Relaxed point defects in V2N (P-31m)

Each is one defect in a periodic cell, named by the atoms that it adds and removes. Nearby atoms may have rearranged, and its site needn't be the most stable one. Unless it was free, the lattice is the bulk crystal's, which may come from another functional.

Cr in place of one V atom (CrN24V47), relaxed in PBEsol:
72
Lattice="-9.6974 0 0 4.8487 -8.3982 0 -2.4244 4.1991 8.9845" pbc="T T T"
N -7.27 -4.197 0.004
N -2.421 -4.198 0.004
N -9.67 0.002 0.017
N -4.852 0.002 0.004
V -5.648 -7 1.119
V -0.823 -6.993 1.114
V -3.234 -5.624 1.099
V 1.613 -5.607 1.111
V -5.644 -4.198 1.111
V -0.795 -4.196 1.111
V -8.082 -2.77 1.099
V -3.236 -2.788 1.111
V -5.672 -1.401 1.114
V -0.799 -1.395 1.12
Cr -8.09 0.002 1.13
V -3.22 0.002 1.108
N -2.434 -7.008 2.239
N 2.427 -6.997 2.244
N -4.842 -5.596 2.245
N 0 -5.6 2.243
N -4.849 -2.794 2.243
N 0.007 -2.798 2.245
N -7.283 -1.386 2.24
N -2.421 -1.398 2.244
V -6.456 -5.605 3.381
V -1.608 -5.606 3.381
V -4.048 -4.197 3.382
V 0.801 -4.197 3.384
V -6.457 -2.788 3.381
V -1.607 -2.79 3.381
V -8.884 -1.401 3.376
V -4.035 -1.407 3.382
V -6.476 0.002 3.384
V -1.628 0.002 3.384
V -8.884 1.404 3.376
V -4.034 1.411 3.381
N -7.268 -4.196 4.493
N -2.42 -4.198 4.493
N -9.697 0.001 4.495
N -4.846 0.002 4.493
V -3.233 -5.607 5.604
V 1.618 -5.605 5.607
V -5.64 -4.196 5.601
V -0.792 -4.199 5.603
V -8.08 -2.79 5.608
V -3.232 -2.788 5.603
V -5.657 -1.408 5.605
V -0.807 -1.409 5.604
V -8.065 -0.001 5.602
V -3.218 0.005 5.604
V -10.505 1.412 5.605
V -5.657 1.412 5.604
N -4.843 -2.796 6.739
N 0.006 -2.8 6.742
N -7.267 -1.401 6.743
N -2.418 -1.397 6.738
N -7.268 1.4 6.738
N -2.417 1.405 6.743
N -9.692 2.801 6.738
N -4.843 2.803 6.742
V -4.051 -4.197 7.874
V 0.802 -4.198 7.883
V -6.447 -2.79 7.887
V -1.609 -2.79 7.876
V -8.878 -1.409 7.877
V -4.03 -1.4 7.871
V -6.471 0.003 7.876
V -1.621 0.001 7.875
V -8.879 1.404 7.87
V -4.029 1.413 7.877
V -11.295 2.794 7.887
V -6.459 2.794 7.875
